Relaxed point defects in MgZn2O3 (Immm)

Each is one defect in a periodic cell, named by the atoms that it adds and removes. Nearby atoms may have rearranged, and its site needn't be the most stable one. Unless it was free, the lattice is the bulk crystal's, which may come from another functional.

One Mg vacancy (Mg15O48Zn32, charge -2), loosely relaxed in r2SCAN:
95
Lattice="6.0145 0 -8.4901 6.0145 0 8.4901 6.0145 -9.0055 0" pbc="T T T"
Zn 10.579 -7.551 -6.433
Mg 7.519 -4.489 -6.368
Mg 10.525 -4.516 -6.368
Zn 7.466 -1.453 -6.432
O 9.015 -5.955 -6.347
O 9.028 -3.049 -6.347
O 6.016 0.001 -6.208
Zn 12.032 -6.022 -4.253
Zn 6.012 -2.984 -4.253
O 10.521 -7.537 -4.227
O 13.538 -7.538 -4.226
Zn 9.023 -6.027 -4.249
O 7.505 -4.501 -4.25
O 10.539 -4.503 -4.249
Zn 9.022 -2.977 -4.248
O 4.506 -1.467 -4.227
O 7.522 -1.468 -4.228
Mg 3.009 0 -4.246
Mg 6.015 0.001 -4.2
O 9.028 -5.954 -2.151
O 9.017 -3.05 -2.15
Zn 7.466 -7.551 -2.06
Zn 10.509 -7.483 -2.115
Zn 13.549 -7.486 -2.115
O 6.016 -5.968 -2.124
O 12.031 -5.959 -2.13
Mg 7.518 -4.514 -2.131
Mg 10.526 -4.49 -2.131
O 6.014 -3.045 -2.13
O 12.029 -3.037 -2.123
Zn 4.495 -1.52 -2.115
Zn 7.534 -1.521 -2.116
Zn 10.578 -1.454 -2.06
O 3.004 0.001 -2.12
O 6.015 0 -2.118
O 9.027 -0.001 -2.12
Mg 15.1 -9.004 0
O 10.544 -7.552 -0.003
O 13.517 -7.553 -0.002
O 7.637 -7.42 -0.002
O 16.428 -7.42 -0.001
Zn 6.021 -6.127 -0.003
Zn 9.038 -5.986 -0.005
Zn 12.036 -6.009 -0.005
Zn 15.026 -5.991 -0.004
O 4.513 -4.469 -0.004
O 7.514 -4.469 -0.004
O 10.532 -4.534 -0.004
O 13.531 -4.534 -0.004
Zn 3.019 -3.013 -0.004
Zn 6.01 -2.995 -0.005
Zn 9.007 -3.017 -0.005
Zn 12.024 -2.876 -0.004
O 1.617 -1.584 -0.001
O 10.407 -1.584 0
O 4.527 -1.451 -0.002
O 7.501 -1.453 -0.002
Mg 2.944 0 0
Mg 6.015 0 -0.002
O 9.017 -9.003 2.119
Zn 7.466 -7.549 2.059
Zn 10.51 -7.482 2.111
Zn 13.55 -7.484 2.112
O 6.016 -5.966 2.118
O 9.029 -5.954 2.143
O 12.031 -5.959 2.122
Mg 7.519 -4.515 2.122
Mg 10.525 -4.49 2.123
O 6.014 -3.046 2.122
O 9.016 -3.05 2.143
O 12.029 -3.038 2.116
Zn 4.495 -1.519 2.111
Zn 7.535 -1.523 2.111
Zn 10.579 -1.454 2.06
O 6.016 0.001 2.114
O 9.026 0 2.119
O 10.521 -7.538 4.224
O 13.539 -7.539 4.225
Zn 9.022 -6.028 4.241
Zn 12.033 -6.022 4.245
O 7.505 -4.501 4.241
O 10.54 -4.505 4.241
Zn 6.012 -2.984 4.245
Zn 9.023 -2.978 4.242
O 4.506 -1.466 4.224
O 7.523 -1.468 4.224
Mg 3.007 0.001 4.245
Mg 6.015 0 4.195
O 6.015 0 6.204
O 9.016 -5.956 6.34
O 9.029 -3.05 6.34
Zn 10.578 -7.551 6.431
Mg 7.52 -4.489 6.36
Mg 10.526 -4.516 6.36
Zn 7.465 -1.453 6.431

One interstitial O atom (Mg16O49Zn32, charge -2), loosely relaxed in r2SCAN:
97
Lattice="6.0145 0 -8.4901 6.0145 0 8.4901 6.0145 -9.0055 0" pbc="T T T"
Zn 10.521 -7.536 -6.357
O 9.024 -6.119 -6.379
O 5.998 -0.019 -6.371
Mg 10.538 -4.585 -6.324
Zn 7.484 -1.538 -6.322
O 9.031 -3.471 -5.99
Zn 9.028 -6.003 -4.252
O 7.509 -1.427 -4.254
Mg 12.044 -8.987 -4.248
O 10.521 -7.57 -4.245
O 13.494 -7.456 -4.182
Zn 12.054 -6.032 -4.209
O 7.43 -4.655 -4.183
O 10.616 -4.66 -4.183
Zn 6.036 -3.033 -4.248
Zn 9.02 -2.986 -4.187
O 4.511 -1.458 -4.234
Mg 3.007 0 -4.241
O 12.102 -8.925 -2.19
O 6.071 -3.088 -2.212
O 9.022 -3.06 -2.184
O 11.97 -3.091 -2.22
Zn 4.529 -1.506 -2.189
O 9.023 -8.982 -2.135
O 15.035 -9.003 -2.136
Zn 7.508 -7.521 -2.114
Zn 10.533 -7.517 -2.118
Zn 13.551 -7.472 -2.112
O 6.004 -5.958 -2.057
O 9.022 -5.974 -2.083
O 12.043 -5.962 -2.057
Mg 4.518 -4.496 -2.13
Mg 7.516 -4.531 -2.121
Mg 10.53 -4.532 -2.121
Zn 7.491 -1.493 -2.117
Zn 10.557 -1.494 -2.125
O 4.871 -1.459 -0.31
Mg 12.079 -8.984 -0.041
Mg 17.99 -8.982 -0.045
O 7.51 -7.54 -0.02
O 10.535 -7.54 -0.022
O 13.55 -7.55 0.011
O 16.523 -7.548 0.012
Zn 6.019 -6.014 -0.003
Zn 9.025 -6.022 0.02
Zn 12.038 -6.011 -0.002
Zn 15.037 -6.012 0.016
O 4.5 -4.511 0.017
O 13.549 -4.508 0.017
O 7.508 -4.45 -0.008
O 10.541 -4.448 -0.009
Zn 3.011 -3.034 -0.029
Zn 6.023 -2.987 -0.031
Zn 9.023 -2.978 -0.026
Zn 12.028 -2.982 -0.031
O 7.598 -1.454 -0.012
O 10.442 -1.452 -0.015
Mg 3.002 -0.033 0.008
Mg 9.02 0.001 -0.009
O 2.991 -1.574 1.114
Zn 13.54 -7.538 2.133
Zn 7.495 -7.436 2.121
Zn 10.551 -7.433 2.118
O 6.044 -5.979 2.088
O 12.007 -5.978 2.089
O 9.023 -5.808 2.077
Mg 7.525 -4.462 2.115
Mg 10.523 -4.462 2.114
O 9.022 -2.989 2.132
Zn 7.51 -1.509 2.108
Zn 10.525 -1.507 2.105
O 6.029 -0.017 2.117
O 9.021 -0.036 2.137
Mg 13.529 -4.579 2.168
O 6.015 -3.049 2.152
O 12.031 -3.046 2.153
Zn 4.529 -1.548 2.151
O 9.025 -8.552 2.336
Mg 12.008 -8.985 4.235
O 13.54 -7.568 4.247
Zn 9.017 -6.001 4.196
O 7.539 -4.493 4.236
O 10.503 -4.495 4.236
Zn 5.977 -3.031 4.235
Zn 9.018 -2.994 4.241
O 4.513 -1.424 4.229
Mg 9.021 -8.942 4.26
O 10.557 -7.45 4.304
Zn 12.007 -6.034 4.285
O 7.514 -1.456 4.259
O 11.947 -8.917 6.292
Zn 7.502 -1.513 6.296
Zn 10.508 -7.469 6.376
O 9.023 -5.955 6.39
Mg 7.512 -4.496 6.359
O 9.024 -3.074 6.354
O 7.149 -1.451 8.16

One interstitial O atom (Mg16O49Zn32, charge -1, atomic moments summing to 0.9 μB), relaxed in r2SCAN:
97
Lattice="6.0145 0 -8.4901 6.0145 0 8.4901 6.0145 -9.0055 0" pbc="T T T"
O 12.009 -8.998 -6.379
Zn 10.519 -7.529 -6.362
O 9.023 -6.129 -6.383
Zn 7.4 -1.435 -6.354
Mg 10.592 -4.587 -6.349
O 9.019 -3.642 -5.844
Mg 9.02 -8.992 -4.25
O 10.524 -7.559 -4.25
Zn 9.02 -5.946 -4.262
O 7.506 -1.421 -4.256
Mg 12.031 -8.979 -4.241
O 13.525 -7.49 -4.236
Zn 12.057 -6.045 -4.221
O 7.384 -4.63 -4.162
O 10.654 -4.63 -4.164
Zn 6.029 -3.026 -4.247
O 4.517 -1.459 -4.245
Zn 9.012 -2.891 -4.142
O 9.021 -8.985 -2.155
O 12.08 -8.946 -2.174
O 6.03 -3.042 -2.158
O 9.019 -3.04 -2.158
O 12.012 -3.04 -2.155
Zn 4.528 -1.469 -2.174
O 15.034 -9.004 -2.145
Zn 7.531 -7.496 -2.129
Zn 10.512 -7.495 -2.131
Zn 13.549 -7.476 -2.124
O 5.986 -5.968 -2.074
O 9.021 -5.956 -2.114
O 12.056 -5.965 -2.078
Mg 7.5 -4.518 -2.115
Mg 10.541 -4.517 -2.115
Zn 7.492 -1.479 -2.115
Zn 10.544 -1.479 -2.117
O 1.34 -1.376 -0.191
O 4.675 -1.374 -0.201
Mg 12.056 -8.96 -0.054
Zn 3.005 -3.043 -0.142
Mg 15.038 -9.004 -0.008
O 7.51 -7.516 -0.034
O 10.533 -7.515 -0.036
O 13.548 -7.547 -0.002
O 16.527 -7.545 -0.001
Zn 6.023 -6.004 -0.017
Zn 9.021 -6.015 -0.009
Zn 12.025 -6.007 -0.021
Zn 15.037 -6.016 0.011
O 4.506 -4.499 0.012
O 7.512 -4.457 -0.014
O 10.53 -4.458 -0.014
O 13.537 -4.5 0.012
Zn 9.02 -2.984 -0.02
Zn 5.986 -2.947 -0.031
Zn 12.051 -2.949 -0.023
O 7.548 -1.452 -0.013
O 10.496 -1.453 -0.015
Mg 3.008 -0.079 0.042
O 3.012 -2.095 1.472
O 12.055 -9.003 2.111
Zn 13.544 -7.532 2.128
Zn 7.527 -7.426 2.093
Zn 10.522 -7.436 2.091
O 6.05 -5.979 2.084
O 11.995 -5.984 2.084
O 9.025 -5.865 2.089
Mg 13.463 -4.591 2.142
Mg 7.53 -4.473 2.103
Mg 10.517 -4.475 2.104
O 6.019 -3.04 2.123
O 9.025 -3.013 2.116
O 12.028 -3.039 2.125
Zn 7.54 -1.52 2.115
Zn 10.513 -1.516 2.115
Zn 4.639 -1.437 2.133
O 9.025 -0.049 2.123
O 9.021 -8.721 2.151
Mg 9.021 -8.948 4.207
O 13.532 -7.56 4.241
Zn 9.022 -5.982 4.211
O 7.542 -4.487 4.231
O 10.501 -4.486 4.232
Zn 5.997 -3.03 4.244
Zn 9.021 -2.984 4.236
O 7.51 -1.462 4.246
O 4.519 -1.426 4.231
Mg 12.027 -8.982 4.251
O 10.533 -7.493 4.254
Zn 11.998 -6.047 4.274
O 11.978 -8.949 6.318
Mg 7.508 -4.5 6.346
Mg 10.534 -4.502 6.346
O 9.021 -3.057 6.343
Zn 7.5 -1.469 6.322
Zn 10.507 -7.478 6.368
O 9.02 -5.953 6.371
Mg 12.002 -8.961 8.438

One interstitial Mg atom (Mg17O48Zn32, charge +2), loosely relaxed in r2SCAN:
97
Lattice="6.0145 0 -8.4901 6.0145 0 8.4901 6.0145 -9.0055 0" pbc="T T T"
O 11.973 -8.879 -6.374
Zn 10.509 -7.463 -6.374
O 9.023 -6.005 -6.38
Mg 10.542 -4.545 -6.371
O 9.025 -3.211 -6.357
Zn 6.847 -1.523 -6.135
Zn 12.034 -6.016 -4.261
Zn 9.025 -3.009 -4.286
O 4.534 -1.475 -4.309
O 7.515 -1.451 -4.301
Mg 9.023 -8.991 -4.243
Mg 11.999 -8.94 -4.174
O 10.513 -7.533 -4.227
O 13.521 -7.535 -4.206
Zn 9.032 -5.997 -4.245
O 7.493 -4.495 -4.243
O 10.555 -4.494 -4.245
Zn 5.955 -3.072 -4.175
Zn 7.501 -7.438 -2.16
Zn 10.551 -7.439 -2.159
Mg 13.512 -4.548 -2.159
O 9.021 -3.012 -2.158
O 3.011 -0.041 -2.156
Zn 13.543 -7.49 -2.127
O 6.018 -5.96 -2.146
O 9.026 -5.953 -2.144
O 12.028 -5.96 -2.145
Mg 7.523 -4.501 -2.138
Mg 10.524 -4.498 -2.139
O 5.991 -3.017 -2.107
O 12.051 -3.016 -2.104
Zn 4.508 -1.509 -2.124
Zn 7.523 -1.505 -2.127
Zn 10.521 -1.505 -2.125
O 5.992 -0.042 -2.105
O 9.022 -0.034 -2.141
Mg 9.027 -8.766 -0.187
Zn 3.009 -3.289 -0.179
O 7.502 -7.501 -0.062
O 10.549 -7.502 -0.062
Mg 6.011 -8.978 -0.009
Mg 12.034 -8.979 -0.008
Mg 15.036 -8.999 -0.031
O 13.538 -7.549 -0.041
O 16.538 -7.55 -0.04
Zn 15.041 -6.09 -0.02
Zn 6.027 -6.02 -0.024
Zn 9.026 -5.959 -0.023
Zn 12.02 -6.019 -0.024
O 4.54 -4.538 -0.028
O 7.532 -4.498 -0.033
O 10.511 -4.495 -0.033
O 13.51 -4.541 -0.028
Zn 6.041 -3.025 -0.021
Zn 9.015 -3.007 -0.036
Zn 12.003 -3.022 -0.014
O 7.501 -1.467 0.028
O 10.537 -1.467 0.033
O 1.537 -1.44 0.146
O 4.46 -1.441 0.16
Mg 2.984 -1.518 1.426
O 15.037 -8.977 2.114
O 12.092 -8.889 2.117
O 9.026 -8.816 2.134
Zn 7.518 -7.459 2.123
Zn 10.531 -7.46 2.12
Zn 13.553 -7.465 2.114
O 6.028 -5.977 2.11
O 12.017 -5.981 2.109
O 9.021 -5.947 2.106
Mg 7.54 -4.527 2.107
Mg 10.501 -4.529 2.106
Mg 13.52 -4.546 2.119
O 11.97 -3.151 2.095
O 6.074 -3.139 2.095
O 9.017 -3.058 2.109
Zn 7.668 -1.506 2.099
Zn 10.354 -1.513 2.097
Zn 5.143 -1.514 2.332
Mg 9.024 -8.98 4.225
Zn 9.018 -6.032 4.241
Zn 12.026 -6.015 4.228
O 7.53 -4.512 4.243
O 10.503 -4.514 4.243
Zn 9.011 -3.015 4.229
O 7.501 -1.47 4.187
O 4.519 -1.448 4.188
Mg 12.063 -8.94 4.312
O 10.538 -7.533 4.281
O 13.551 -7.529 4.262
Zn 6.066 -3.058 4.313
Mg 10.545 -4.55 6.33
O 9.023 -3.027 6.343
Zn 10.52 -7.492 6.362
O 9.023 -5.957 6.367
Zn 7.519 -1.507 6.365
O 6.038 -0.038 6.383

One interstitial Zn atom (Mg16O48Zn33, charge +2), loosely relaxed in r2SCAN:
97
Lattice="6.0145 0 -8.4901 6.0145 0 8.4901 6.0145 -9.0055 0" pbc="T T T"
O 11.982 -8.912 -6.374
Zn 10.509 -7.472 -6.373
O 9.024 -5.993 -6.379
Mg 10.548 -4.543 -6.364
O 9.022 -3.212 -6.283
Zn 6.965 -1.503 -6.112
Mg 9.024 -8.987 -4.253
Zn 12.03 -6.013 -4.265
O 4.529 -1.469 -4.293
Mg 11.993 -8.942 -4.173
O 10.516 -7.525 -4.242
O 13.524 -7.538 -4.225
Zn 9.03 -5.989 -4.242
O 7.488 -4.497 -4.236
O 10.553 -4.494 -4.237
Zn 5.956 -3.059 -4.178
Zn 9.016 -3 -4.23
O 7.508 -1.444 -4.243
Zn 7.504 -7.442 -2.158
Zn 10.55 -7.44 -2.159
Mg 13.507 -4.55 -2.176
O 3.011 -0.007 -2.172
Zn 13.542 -7.496 -2.124
O 6.014 -5.966 -2.139
O 9.024 -5.953 -2.135
O 12.033 -5.963 -2.14
Mg 7.52 -4.5 -2.129
Mg 10.525 -4.497 -2.13
O 5.988 -3.028 -2.11
O 9.021 -3.017 -2.139
O 12.053 -3.026 -2.109
Zn 4.504 -1.5 -2.135
Zn 7.509 -1.503 -2.115
Zn 10.531 -1.5 -2.11
O 5.994 -0.017 -2.107
O 9.021 -0.019 -2.125
Zn 3.007 -3.317 -0.262
Mg 9.026 -8.774 -0.196
Mg 6.006 -8.977 -0.01
Mg 12.04 -8.977 -0.01
Mg 15.037 -9.004 -0.019
O 7.504 -7.505 -0.04
O 10.545 -7.505 -0.041
O 13.537 -7.545 -0.023
O 16.539 -7.545 -0.024
Zn 15.039 -6.098 -0.012
Zn 6.024 -6.019 -0.021
Zn 9.025 -5.964 -0.019
Zn 12.022 -6.021 -0.023
O 4.534 -4.522 -0.017
O 7.525 -4.498 -0.021
O 10.519 -4.497 -0.021
O 13.511 -4.527 -0.016
Zn 6.036 -3.008 -0.019
Zn 9.02 -3.005 -0.028
Zn 12.005 -3.009 -0.015
O 7.506 -1.465 0.019
O 10.537 -1.465 0.024
O 1.52 -1.436 0.037
O 4.487 -1.433 0.046
Zn 2.993 -1.594 1.332
O 15.037 -8.991 2.115
O 9.026 -8.884 2.129
O 12.08 -8.916 2.117
Zn 7.51 -7.464 2.124
Zn 10.535 -7.462 2.119
Zn 13.554 -7.473 2.118
O 6.021 -5.973 2.106
O 9.02 -5.97 2.105
O 12.023 -5.976 2.105
Mg 7.53 -4.525 2.107
Mg 10.511 -4.528 2.107
Mg 13.512 -4.546 2.128
O 6.057 -3.099 2.102
O 9.02 -3.062 2.108
O 11.986 -3.107 2.102
Zn 7.638 -1.513 2.102
Zn 10.394 -1.515 2.102
Zn 5.047 -1.499 2.37
Mg 9.02 -8.99 4.247
O 13.547 -7.523 4.249
Zn 9.017 -6.032 4.236
Zn 12.03 -6.016 4.227
O 7.525 -4.513 4.231
O 10.511 -4.521 4.232
Zn 9.02 -3.014 4.214
O 7.505 -1.467 4.2
O 4.519 -1.442 4.249
Mg 12.066 -8.943 4.315
O 10.532 -7.538 4.263
Zn 6.059 -3.047 4.308
Mg 10.55 -4.553 6.316
O 9.022 -3.037 6.3
Zn 7.524 -1.498 6.349
Zn 10.518 -7.498 6.364
O 9.021 -5.958 6.37
O 6.036 -0.014 6.382

One interstitial Zn atom (Mg16O48Zn33, charge +1, atomic moments summing to 0.8 μB), loosely relaxed in r2SCAN:
97
Lattice="6.0145 0 -8.4901 6.0145 0 8.4901 6.0145 -9.0055 0" pbc="T T T"
O 11.97 -8.917 -6.371
Zn 10.509 -7.474 -6.373
O 9.024 -6.001 -6.378
Mg 10.55 -4.547 -6.363
O 9.024 -3.239 -6.276
Zn 6.984 -1.51 -6.113
Mg 9.023 -8.989 -4.252
Zn 12.031 -6.015 -4.265
O 4.526 -1.466 -4.286
Mg 11.994 -8.943 -4.174
O 10.514 -7.528 -4.242
O 13.523 -7.537 -4.222
Zn 9.03 -5.987 -4.243
O 7.486 -4.505 -4.233
O 10.557 -4.502 -4.233
Zn 5.959 -3.058 -4.178
Zn 9.016 -2.995 -4.239
O 7.502 -1.437 -4.223
O 9.025 -9.003 -2.177
Zn 7.503 -7.442 -2.16
Zn 10.549 -7.442 -2.16
Mg 13.507 -4.551 -2.174
Zn 13.542 -7.497 -2.125
O 6.017 -5.964 -2.141
O 9.025 -5.95 -2.133
O 12.03 -5.961 -2.141
Mg 7.521 -4.498 -2.129
Mg 10.525 -4.496 -2.129
O 5.99 -3.037 -2.111
O 9.022 -3.023 -2.14
O 12.051 -3.034 -2.111
Zn 4.502 -1.501 -2.131
Zn 7.509 -1.503 -2.114
Zn 10.532 -1.499 -2.111
O 5.995 -0.008 -2.109
O 9.021 -0.014 -2.125
Mg 9.024 -8.769 -0.202
Zn 3.008 -3.315 -0.244
Mg 6.007 -8.976 -0.011
Mg 12.038 -8.977 -0.01
Mg 15.037 -9.004 -0.02
O 13.537 -7.551 -0.023
O 16.538 -7.55 -0.024
O 7.502 -7.498 -0.042
O 10.546 -7.499 -0.043
Zn 15.039 -6.098 -0.011
Zn 6.026 -6.018 -0.023
Zn 9.026 -5.957 -0.018
Zn 12.021 -6.019 -0.024
O 4.539 -4.536 -0.018
O 7.525 -4.492 -0.021
O 10.52 -4.491 -0.021
O 13.507 -4.538 -0.018
Zn 6.025 -3 -0.017
Zn 9.02 -3.002 -0.027
Zn 12.015 -3.002 -0.014
O 7.51 -1.462 0.016
O 10.533 -1.462 0.019
O 1.512 -1.418 0.01
O 4.496 -1.418 0.024
Zn 2.991 -1.59 1.326
O 15.038 -8.997 2.116
O 9.024 -8.854 2.127
O 12.09 -8.919 2.119
Zn 7.509 -7.467 2.123
Zn 10.535 -7.466 2.119
Zn 13.554 -7.474 2.118
O 6.025 -5.975 2.106
O 9.021 -5.954 2.104
O 12.02 -5.977 2.105
Mg 7.531 -4.523 2.106
Mg 10.511 -4.525 2.106
Mg 13.51 -4.549 2.127
O 6.064 -3.108 2.106
O 9.02 -3.061 2.111
O 11.979 -3.115 2.106
Zn 7.634 -1.515 2.105
Zn 10.402 -1.518 2.104
Zn 5.03 -1.504 2.367
Mg 9.021 -8.992 4.24
O 13.549 -7.526 4.248
Zn 9.017 -6.034 4.234
Zn 12.029 -6.017 4.226
O 7.527 -4.516 4.232
O 10.51 -4.523 4.232
Zn 9.02 -3.013 4.216
O 7.506 -1.464 4.206
Mg 12.065 -8.943 4.313
O 10.533 -7.536 4.264
Zn 6.058 -3.047 4.308
O 4.525 -1.436 4.265
Mg 10.55 -4.555 6.317
O 9.022 -3.055 6.3
Zn 10.519 -7.499 6.362
O 9.022 -5.958 6.37
Zn 7.525 -1.498 6.353
O 6.034 -0.005 6.379

O in place of one Mg atom (Mg15O49Zn32, charge +2), loosely relaxed in r2SCAN:
96
Lattice="6.0145 0 -8.4901 6.0145 0 8.4901 6.0145 -9.0055 0" pbc="T T T"
Zn 10.582 -7.555 -6.409
O 9.011 -5.972 -6.358
Mg 7.513 -4.494 -6.36
Mg 10.531 -4.513 -6.36
O 9.033 -3.035 -6.356
Zn 7.463 -1.452 -6.411
O 6.015 -0.001 -6.21
Zn 9.041 -6.011 -4.274
Zn 9.006 -2.996 -4.274
O 10.505 -7.522 -4.219
O 13.555 -7.52 -4.217
Zn 12.029 -6.021 -4.249
O 7.51 -4.526 -4.246
O 10.536 -4.482 -4.246
Zn 6.015 -2.986 -4.249
O 4.49 -1.487 -4.219
O 7.54 -1.486 -4.215
Mg 6.015 -0.001 -4.203
Zn 10.539 -7.49 -2.122
Zn 13.522 -7.49 -2.122
Zn 7.617 -7.407 -2.12
O 6.015 -6.017 -2.088
O 9.041 -5.941 -2.142
O 12.03 -5.946 -2.124
Mg 4.521 -4.503 -2.133
Mg 7.508 -4.504 -2.131
Mg 10.536 -4.504 -2.131
Mg 13.523 -4.503 -2.132
O 6.014 -3.06 -2.124
O 9.004 -3.068 -2.14
O 12.029 -2.989 -2.087
Zn 10.427 -1.602 -2.122
Zn 4.522 -1.516 -2.121
Zn 7.505 -1.518 -2.122
O 2.94 0 -2.105
O 6.013 -0.001 -2.125
O 9.093 -0.001 -2.105
O 10.53 -7.542 -0.026
O 13.529 -7.544 -0.03
O 7.652 -7.384 -0.009
O 16.405 -7.382 -0.009
Zn 6.014 -6.067 0.008
Zn 9.065 -5.98 0.015
Zn 12.032 -6.028 0
Zn 14.993 -5.979 0.018
O 4.492 -4.473 0.002
O 7.535 -4.472 0.001
O 10.508 -4.536 0.002
O 13.553 -4.534 0.002
Zn 3.05 -3.028 0.018
Zn 6.011 -2.979 0
Zn 8.977 -3.029 0.017
Zn 12.03 -2.942 0.009
O 1.638 -1.626 -0.01
O 10.39 -1.625 -0.009
O 4.516 -1.464 -0.026
O 7.514 -1.465 -0.029
Mg 2.973 -0.002 -0.002
Mg 6.014 -0.001 -0.008
Mg 9.057 0 -0.002
O 9.018 -9.004 2.12
Zn 7.461 -7.556 2.081
Zn 10.505 -7.484 2.103
Zn 13.555 -7.489 2.102
O 6.014 -5.973 2.107
O 9.032 -5.97 2.133
O 12.033 -5.98 2.116
Mg 7.509 -4.513 2.127
Mg 10.535 -4.493 2.128
O 6.013 -3.027 2.117
O 9.011 -3.036 2.133
O 12.032 -3.033 2.108
Zn 4.489 -1.518 2.101
Zn 7.54 -1.523 2.103
Zn 10.583 -1.451 2.082
O 6.016 -0.001 2.076
O 9.026 -0.003 2.119
Mg 6.016 0 4.072
Zn 9.005 -6.008 4.214
Zn 12.031 -6.027 4.233
O 7.508 -4.482 4.242
O 10.536 -4.522 4.242
Zn 6.014 -2.978 4.234
Zn 9.039 -2.997 4.215
Mg 3.011 -0.001 4.247
Mg 9.019 0 4.247
O 10.562 -7.568 4.285
O 13.498 -7.567 4.288
O 4.548 -1.439 4.286
O 7.483 -1.438 4.287
O 9.004 -5.939 6.348
O 9.041 -3.067 6.349
Zn 10.429 -7.403 6.364
Zn 7.616 -1.602 6.365
O 6.015 -0.001 6.702
O 6.009 -0.001 8.025

O in place of one Mg atom (Mg15O49Zn32, charge -2), loosely relaxed in r2SCAN:
96
Lattice="6.0145 0 -8.4901 6.0145 0 8.4901 6.0145 -9.0055 0" pbc="T T T"
O 6.021 -0.566 -6.953
Zn 10.43 -7.411 -6.443
O 9.013 -5.947 -6.356
O 9.03 -3.061 -6.356
Zn 7.607 -1.594 -6.436
O 12.031 -8.448 -6.028
Mg 9.024 -8.994 -4.262
Zn 12.029 -6.025 -4.272
O 7.501 -4.513 -4.271
O 10.532 -4.497 -4.263
Zn 6.015 -2.973 -4.302
Zn 9.026 -2.987 -4.258
O 4.528 -1.435 -4.292
O 7.503 -1.433 -4.29
O 10.487 -7.501 -4.164
O 13.574 -7.496 -4.16
Zn 9.006 -6.016 -4.227
Mg 12.029 -8.974 -4.131
O 9.01 -5.945 -2.153
Mg 7.5 -4.518 -2.154
O 8.985 -3.06 -2.209
O 6.016 -3.033 -2.171
O 12.026 -3.042 -2.156
Zn 7.46 -7.556 -2.074
Zn 10.499 -7.476 -2.107
Zn 13.561 -7.473 -2.104
O 6.015 -5.973 -2.132
O 12.031 -5.955 -2.137
Mg 10.527 -4.489 -2.149
Zn 4.492 -1.518 -2.129
Zn 7.54 -1.516 -2.129
Zn 10.58 -1.449 -2.104
O 3.006 -0.005 -2.14
O 6.013 -0.019 -2.113
O 9.024 -0.003 -2.139
Zn 8.961 -3.051 -0.068
Zn 3.064 -3.048 -0.07
O 1.693 -1.668 -0.108
O 10.339 -1.669 -0.103
O 10.546 -7.562 -0.019
O 13.513 -7.561 -0.017
O 7.651 -7.409 -0.021
O 16.401 -7.408 -0.02
Zn 6.013 -6.151 0.015
Zn 9.052 -5.991 -0.049
Zn 12.027 -5.996 -0.033
Zn 15.005 -5.987 -0.048
O 10.514 -4.551 -0.029
O 13.543 -4.554 -0.028
O 4.514 -4.466 -0.024
O 7.509 -4.467 -0.024
Zn 6.013 -3.003 -0.031
Zn 12.035 -2.841 -0.009
O 4.543 -1.457 -0.012
O 7.484 -1.457 -0.013
Mg 2.923 -0.021 -0.018
Mg 6.015 -0.003 -0.026
Mg 9.099 -0.023 -0.022
Zn 10.45 -1.595 2.049
O 9.022 -9 2.1
O 15.042 -9.003 2.097
Zn 10.543 -7.503 2.085
Zn 13.521 -7.505 2.088
Zn 7.617 -7.406 2.051
O 12.031 -6.008 2.093
O 9.031 -5.944 2.134
O 6.012 -5.85 2.102
Mg 4.52 -4.478 2.109
Mg 7.506 -4.477 2.108
Mg 10.536 -4.531 2.095
Mg 13.524 -4.532 2.096
O 12.031 -3.159 2.088
O 9.012 -3.059 2.134
O 6.012 -3.004 2.112
Zn 4.521 -1.505 2.089
Zn 7.509 -1.509 2.082
O 6.016 -0.004 2.099
Mg 9.021 -8.99 4.232
Mg 12.027 -9.003 4.183
O 10.527 -7.535 4.201
O 13.533 -7.54 4.201
Zn 12.034 -6.026 4.225
O 7.508 -4.493 4.227
O 10.546 -4.513 4.219
Zn 6.01 -2.988 4.229
Zn 9.017 -2.986 4.23
O 4.498 -1.463 4.201
O 7.528 -1.463 4.2
Zn 9.042 -6.007 4.26
O 12.03 -9 6.184
O 9.033 -5.94 6.338
Mg 7.515 -4.484 6.34
Mg 10.546 -4.517 6.336
O 9.062 -3.061 6.279
Zn 10.583 -7.554 6.415
Zn 7.463 -1.455 6.385
